Relaxed structures: F-43m BeSe(110) on Ima2 Ca2Ga2O5(010)

4 cells of BeSe(110) on 1 of Ca2Ga2O5(010), with [001] along [001]; the film is strained by +3.7% and −0.1% in the plane and −0.9% along its normal. The learned potential PET-MAD placed the film on the substrate, for up to three pairs of terminations. DFT then relaxed up to 6 Å on each side of the interface, with the rest of the substrate held and the rest of the film rigid, and the same atoms of each slab alone.

The strained slab of F-43m BeSe(110) alone (40 Be and 40 Se atoms), relaxed in r2SCAN+rVV10:
80
Lattice="5.3456 0 0 0 14.5744 0 0 0 30.24" pbc="T T F"
Se 4.166 0.17 6.928
Se 4.166 3.814 6.928
Se 4.166 7.457 6.928
Se 4.166 11.101 6.928
Be 3.138 1.992 7.459
Be 3.138 5.636 7.459
Be 3.138 9.279 7.459
Be 3.138 12.923 7.459
Be 0.104 0.171 8.752
Se 1.431 1.992 8.806
Be 0.104 3.814 8.753
Se 1.431 5.636 8.806
Be 0.104 7.458 8.752
Se 1.431 9.28 8.806
Be 0.104 11.101 8.753
Se 1.431 12.923 8.806
Se 4.125 0.171 10.608
Be 2.786 1.993 10.626
Se 4.125 3.814 10.608
Be 2.786 5.636 10.626
Se 4.125 7.458 10.608
Be 2.786 9.28 10.626
Se 4.125 11.102 10.608
Be 2.786 12.924 10.627
Be 0.11 0.169 12.412
Se 1.439 1.994 12.411
Be 0.11 3.813 12.412
Se 1.439 5.637 12.411
Be 0.11 7.457 12.412
Se 1.439 9.281 12.411
Be 0.11 11.1 12.412
Se 1.439 12.925 12.411
Se 4.112 0.172 14.217
Be 2.783 1.991 14.217
Se 4.112 3.816 14.217
Be 2.783 5.635 14.217
Se 4.112 7.459 14.217
Be 2.783 9.278 14.217
Se 4.112 11.103 14.217
Be 2.783 12.922 14.217
Be 0.11 0.169 16.023
Se 1.439 1.994 16.023
Be 0.11 3.813 16.023
Se 1.439 5.637 16.023
Be 0.11 7.457 16.023
Se 1.439 9.281 16.023
Be 0.11 11.1 16.023
Se 1.439 12.925 16.023
Se 4.112 0.172 17.829
Be 2.783 1.991 17.829
Se 4.112 3.816 17.829
Be 2.783 5.635 17.829
Se 4.112 7.459 17.829
Be 2.783 9.278 17.829
Se 4.112 11.103 17.829
Be 2.783 12.922 17.829
Be 0.115 0.17 19.612
Se 1.449 1.992 19.626
Be 0.115 3.814 19.612
Se 1.449 5.636 19.626
Be 0.115 7.457 19.612
Se 1.449 9.279 19.626
Be 0.115 11.101 19.612
Se 1.449 12.923 19.626
Se 4.106 0.168 21.429
Se 4.106 3.812 21.429
Se 4.106 7.456 21.429
Se 4.106 11.099 21.429
Be 2.775 1.99 21.474
Be 2.775 5.634 21.474
Be 2.775 9.277 21.474
Be 2.775 12.921 21.474
Be 0.484 0.166 22.769
Be 0.484 3.81 22.769
Be 0.484 7.454 22.769
Be 0.484 11.097 22.769
Se 1.504 1.988 23.305
Se 1.504 5.632 23.305
Se 1.504 9.275 23.305
Se 1.504 12.919 23.305

The interface (40 Be, 28 Ca, 28 Ga, 70 O and 40 Se atoms), relaxed in r2SCAN+rVV10:
206
Lattice="5.3456 0 0 0 14.5744 0 0 0 50.4" pbc="T T F"
O 4.294 7.371 6.968
O 4.292 14.496 6.968
O 0.68 10.931 7.363
O 2.547 2.04 7.642
O 2.545 5.252 7.641
Ca 0.135 1.558 7.845
Ca 0.135 5.734 7.847
Ga 2.343 10.93 7.953
Ga 2.946 0.212 8.145
Ga 2.948 7.081 8.146
Ca 5.263 8.989 8.153
Ca 5.263 12.876 8.15
Ga 2.386 3.646 8.46
O 3.023 9.388 8.511
O 3.023 12.471 8.511
O 0.476 3.645 8.736
O 1.366 0.091 9.22
O 1.368 7.196 9.226
O 4.041 0.398 9.668
O 4.044 6.891 9.668
O 3.253 3.644 10.149
Ga 5.131 3.643 10.462
O 0.219 9.327 10.479
O 0.214 12.536 10.477
Ca 2.695 8.833 10.694
Ca 2.697 13.03 10.693
Ga 0.078 7.297 10.855
Ga 0.078 14.568 10.855
Ca 2.647 1.607 11.053
Ca 2.647 5.682 11.052
O 0.302 2.079 11.261
O 0.3 5.208 11.263
Ga 5.162 10.932 11.253
O 3.288 10.931 11.549
O 4.075 7.5 12.228
O 4.075 14.361 12.228
O 1.402 7.5 12.28
O 1.402 14.361 12.28
O 0.63 10.931 12.96
O 2.922 2.052 13.253
O 2.922 5.235 13.253
Ga 2.505 10.931 13.257
Ca 0.016 1.56 13.498
Ca 0.016 5.727 13.498
Ga 2.751 0 13.647
Ga 2.751 7.287 13.647
Ca 0.016 8.848 13.795
Ca 0.016 13.014 13.795
Ga 2.505 3.644 14.036
O 2.922 9.339 14.04
O 2.922 12.522 14.04
O 0.63 3.644 14.333
O 1.402 0.213 15.013
O 1.402 7.074 15.013
O 4.075 0.213 15.065
O 4.075 7.074 15.065
O 3.303 3.644 15.745
Ga 5.178 3.644 16.042
O 0.249 9.339 16.038
O 0.249 12.522 16.038
Ca 2.688 8.848 16.284
Ca 2.688 13.014 16.284
Ga 0.078 0 16.432
Ga 0.078 7.287 16.432
Ca 2.688 1.56 16.58
Ca 2.688 5.727 16.58
O 0.249 2.052 16.825
O 0.249 5.235 16.825
Ga 5.178 10.931 16.821
O 3.303 10.931 17.119
O 4.075 7.5 17.798
O 4.075 14.361 17.798
O 1.402 7.5 17.851
O 1.402 14.361 17.851
O 0.63 10.931 18.53
O 2.922 2.052 18.823
O 2.922 5.235 18.823
Ga 2.505 10.931 18.828
Ca 0.016 1.56 19.069
Ca 0.016 5.727 19.069
Ga 2.751 0 19.217
Ga 2.751 7.287 19.217
Ca 0.016 8.848 19.365
Ca 0.016 13.014 19.365
Ga 2.505 3.644 19.606
O 2.922 9.339 19.61
O 2.922 12.522 19.61
O 0.63 3.644 19.903
O 1.439 0.116 20.624
O 4.107 0.167 20.565
O 4.1 7.116 20.573
O 1.429 7.157 20.621
O 3.328 3.626 21.288
O 0.246 9.36 21.627
O 0.248 12.472 21.611
Ga 5.204 3.634 21.658
Ca 2.665 12.929 21.844
Ca 2.664 8.911 21.858
Ca 2.702 1.552 22.019
Ca 2.697 5.706 21.978
Ga 0.052 7.342 21.996
Ga 0.059 14.488 21.979
O 0.22 1.93 22.204
O 0.203 5.336 22.216
Ga 5.212 10.921 22.496
O 3.351 10.928 22.883
O 3.998 14.279 23.244
O 3.994 7.563 23.275
O 1.292 7.588 23.639
O 1.3 14.22 23.624
O 2.78 2.015 24.242
O 2.783 5.173 24.15
O 0.723 10.915 24.154
Ca 5.309 1.58 24.461
Ca 5.283 5.631 24.5
O 0.371 3.604 24.552
Ga 2.769 7.055 24.646
Ga 2.558 10.94 24.594
Ga 2.797 0.102 24.663
Ga 2.146 3.615 24.966
Ca 5.308 8.826 25.18
Ca 0.004 12.977 25.191
O 3.084 12.526 25.429
O 3.147 9.437 25.478
O 4.148 0.362 25.958
O 4.014 6.765 25.986
Be 2.679 9.29 26.99
Be 2.661 12.674 26.971
Se 1.543 0.063 27.174
Be 3.527 0.926 27.208
Be 3.281 6.069 27.174
Se 1.503 7.425 27.207
Se 2.195 3.91 27.28
Se 1.266 11 27.253
Be 0.473 3.785 28.784
Se 4.454 1.876 28.929
Se 4.172 9.204 28.881
Se 4.187 12.817 28.864
Be 0.273 0.011 29.029
Se 4.445 5.597 28.997
Be 0.246 7.45 29.024
Be 0.114 10.997 29.07
Se 1.66 0.061 30.748
Be 2.998 1.901 30.696
Se 1.669 3.714 30.701
Be 2.995 5.539 30.718
Be 2.929 9.188 30.736
Be 2.933 12.811 30.731
Se 1.649 7.375 30.756
Se 1.591 11.005 30.754
Be 0.29 0.072 32.527
Se 4.307 1.897 32.526
Be 0.29 3.716 32.527
Se 4.307 5.54 32.526
Be 0.29 7.359 32.527
Se 4.307 9.184 32.526
Be 0.29 11.003 32.527
Se 4.307 12.827 32.526
Se 1.634 0.075 34.333
Be 2.963 1.894 34.333
Se 1.634 3.718 34.333
Be 2.963 5.538 34.333
Se 1.634 7.362 34.333
Be 2.963 9.181 34.333
Se 1.634 11.005 34.333
Be 2.963 12.825 34.333
Be 0.29 0.072 36.139
Se 4.307 1.897 36.138
Be 0.29 3.716 36.139
Se 4.307 5.54 36.138
Be 0.29 7.359 36.139
Se 4.307 9.184 36.138
Be 0.29 11.003 36.139
Se 4.307 12.827 36.138
Se 1.634 0.075 37.944
Be 2.963 1.894 37.944
Se 1.634 3.718 37.944
Be 2.963 5.538 37.944
Se 1.634 7.362 37.944
Be 2.963 9.181 37.944
Se 1.634 11.005 37.944
Be 2.963 12.825 37.944
Be 0.286 0.073 39.727
Se 4.297 1.895 39.741
Be 0.286 3.716 39.727
Se 4.297 5.538 39.741
Be 0.286 7.36 39.727
Se 4.297 9.182 39.741
Be 0.286 11.004 39.727
Se 4.297 12.825 39.741
Se 1.641 0.071 41.544
Se 1.641 3.715 41.544
Se 1.641 7.358 41.544
Se 1.641 11.002 41.544
Be 2.971 1.893 41.589
Be 2.971 5.537 41.589
Be 2.971 9.18 41.589
Be 2.971 12.824 41.589
Be 5.262 0.069 42.884
Be 5.262 3.713 42.884
Be 5.262 7.356 42.884
Be 5.262 11 42.884
Se 4.242 1.891 43.42
Se 4.242 5.535 43.42
Se 4.242 9.178 43.42
Se 4.242 12.822 43.42

The interface (40 Be, 28 Ca, 28 Ga, 70 O and 40 Se atoms), relaxed in r2SCAN+rVV10:
206
Lattice="5.3456 0 0 0 14.5744 0 0 0 50.4" pbc="T T F"
O 0.966 7.349 6.833
O 4.321 14.499 6.767
O 0.661 10.903 7.155
O 2.605 2.127 7.381
O 2.974 5.313 7.469
Ca 0.232 1.568 7.621
Ga 2.335 10.752 7.655
Ca 5.219 5.728 7.798
Ga 3.002 0.343 7.908
Ga 2.431 7.142 7.912
Ca 5.245 8.951 7.947
Ca 5.266 12.844 7.95
O 2.944 9.092 8.05
Ga 2.473 3.733 8.228
O 3.184 12.1 8.401
O 0.593 3.687 8.541
O 1.438 0.03 8.887
O 4.076 7.094 9.261
O 4.079 0.369 9.459
O 1.45 6.929 9.481
O 3.296 3.6 9.924
O 0.281 9.372 10.228
Ga 5.17 3.606 10.258
O 0.256 12.562 10.296
Ca 2.703 12.98 10.422
Ca 2.694 8.796 10.483
Ga 0.06 7.274 10.676
Ga 0.077 14.538 10.692
Ca 2.679 1.587 10.871
Ca 2.76 5.681 10.857
O 0.342 2.029 11.03
O 0.127 5.17 11.118
Ga 5.182 10.939 11.053
O 3.311 10.913 11.366
O 4.075 7.5 12.043
O 4.075 14.361 12.043
O 1.402 7.5 12.096
O 1.402 14.361 12.096
O 0.63 10.931 12.775
O 2.922 2.052 13.068
O 2.922 5.235 13.068
Ga 2.505 10.931 13.073
Ca 0.016 1.56 13.314
Ca 0.016 5.727 13.314
Ga 2.751 0 13.462
Ga 2.751 7.287 13.462
Ca 0.016 8.848 13.61
Ca 0.016 13.014 13.61
Ga 2.505 3.644 13.851
O 2.922 9.339 13.855
O 2.922 12.522 13.855
O 0.63 3.644 14.149
O 1.402 0.213 14.828
O 1.402 7.074 14.828
O 4.075 0.213 14.881
O 4.075 7.074 14.881
O 3.303 3.644 15.56
Ga 5.178 3.644 15.858
O 0.249 9.339 15.854
O 0.249 12.522 15.854
Ca 2.688 8.848 16.099
Ca 2.688 13.014 16.099
Ga 0.078 0 16.247
Ga 0.078 7.287 16.247
Ca 2.688 1.56 16.395
Ca 2.688 5.727 16.395
O 0.249 2.052 16.64
O 0.249 5.235 16.64
Ga 5.178 10.931 16.636
O 3.303 10.931 16.934
O 4.075 7.5 17.613
O 4.075 14.361 17.613
O 1.402 7.5 17.666
O 1.402 14.361 17.666
O 0.63 10.931 18.345
O 2.922 2.052 18.639
O 2.922 5.235 18.639
Ga 2.505 10.931 18.643
Ca 0.016 1.56 18.884
Ca 0.016 5.727 18.884
Ga 2.751 0 19.032
Ga 2.751 7.287 19.032
Ca 0.016 8.848 19.18
Ca 0.016 13.014 19.18
Ga 2.505 3.644 19.421
O 2.922 9.339 19.425
O 2.922 12.522 19.425
O 0.63 3.644 19.719
O 1.376 0.243 20.352
O 4.059 0.237 20.413
O 4.157 7.101 20.365
O 1.514 7.015 20.552
O 3.306 3.652 21.129
O 0.24 12.446 21.337
Ga 5.169 3.665 21.405
O 0.333 9.197 21.577
Ca 2.697 13.006 21.622
Ca 2.773 8.765 21.711
Ga 0.028 0.072 21.756
Ga 0.057 7.122 21.776
Ca 2.632 1.56 21.982
Ga 5.209 10.877 22.134
O 0.265 2.101 22.208
O 0.303 5.196 22.279
Ca 2.685 5.551 22.393
O 3.338 10.94 22.36
O 1.351 14.246 23.004
O 4.037 14.495 23.106
O 4.156 7.303 23.174
O 0.722 10.966 23.838
O 1.57 7.217 23.853
Ga 2.575 11.028 24.108
O 3.196 4.49 24.322
O 2.716 1.746 24.378
Ca 5.056 1.759 24.392
Ca 5.192 12.987 24.459
Ga 2.356 14.485 24.514
Ca 5.305 5.501 24.619
Ca 0.205 8.888 24.601
O 3.309 9.469 24.63
O 2.974 12.703 24.684
Ga 3.05 7.619 24.866
Ga 2.366 3.297 25.397
O 0.7 0.108 25.607
O 0.459 3.511 25.614
O 4.547 7.262 25.911
Be 0.907 0.101 27.138
Be 0.621 3.769 27.19
Se 1.76 5.725 27.237
Be 0.049 7.333 27.229
Se 1.571 9.139 27.271
Se 2.092 2.046 27.518
Se 1.933 12.744 27.474
Be 0.774 11.028 27.89
Se 4.632 0.142 29.023
Se 4.555 3.848 29.035
Be 3.071 5.606 29.075
Be 3.053 9.18 29.096
Be 3.384 1.988 29.239
Se 4.361 7.405 29.158
Se 4.415 11.023 29.174
Be 3.24 12.937 29.206
Be 0.53 0.143 30.899
Se 1.867 1.97 30.927
Be 0.51 3.799 30.894
Se 1.808 5.604 30.92
Be 0.456 7.411 30.907
Se 1.786 9.236 30.927
Be 0.496 11.063 30.958
Se 1.843 12.894 30.963
Se 4.503 0.14 32.722
Be 3.174 1.959 32.722
Se 4.503 3.784 32.722
Be 3.174 5.603 32.722
Se 4.503 7.427 32.722
Be 3.174 9.246 32.722
Se 4.503 11.071 32.722
Be 3.174 12.89 32.722
Be 0.501 0.138 34.528
Se 1.83 1.962 34.528
Be 0.501 3.781 34.528
Se 1.83 5.605 34.528
Be 0.501 7.425 34.528
Se 1.83 9.249 34.528
Be 0.501 11.068 34.528
Se 1.83 12.893 34.528
Se 4.503 0.14 36.333
Be 3.174 1.959 36.334
Se 4.503 3.784 36.333
Be 3.174 5.603 36.334
Se 4.503 7.427 36.333
Be 3.174 9.246 36.334
Se 4.503 11.071 36.333
Be 3.174 12.89 36.334
Be 0.501 0.138 38.139
Se 1.83 1.962 38.139
Be 0.501 3.781 38.139
Se 1.83 5.605 38.139
Be 0.501 7.425 38.139
Se 1.83 9.249 38.139
Be 0.501 11.068 38.139
Se 1.83 12.893 38.139
Se 4.513 0.138 39.936
Be 3.178 1.96 39.922
Se 4.513 3.782 39.936
Be 3.178 5.604 39.922
Se 4.513 7.425 39.936
Be 3.178 9.247 39.922
Se 4.513 11.069 39.936
Be 3.178 12.891 39.922
Se 1.823 1.958 41.739
Se 1.823 5.602 41.739
Se 1.823 9.245 41.739
Se 1.823 12.889 41.739
Be 0.493 0.137 41.784
Be 0.493 3.78 41.784
Be 0.493 7.424 41.784
Be 0.493 11.067 41.784
Be 3.547 1.956 43.079
Be 3.547 5.6 43.079
Be 3.547 9.243 43.079
Be 3.547 12.887 43.079
Se 4.567 0.134 43.615
Se 4.567 3.778 43.615
Se 4.567 7.422 43.615
Se 4.567 11.065 43.615
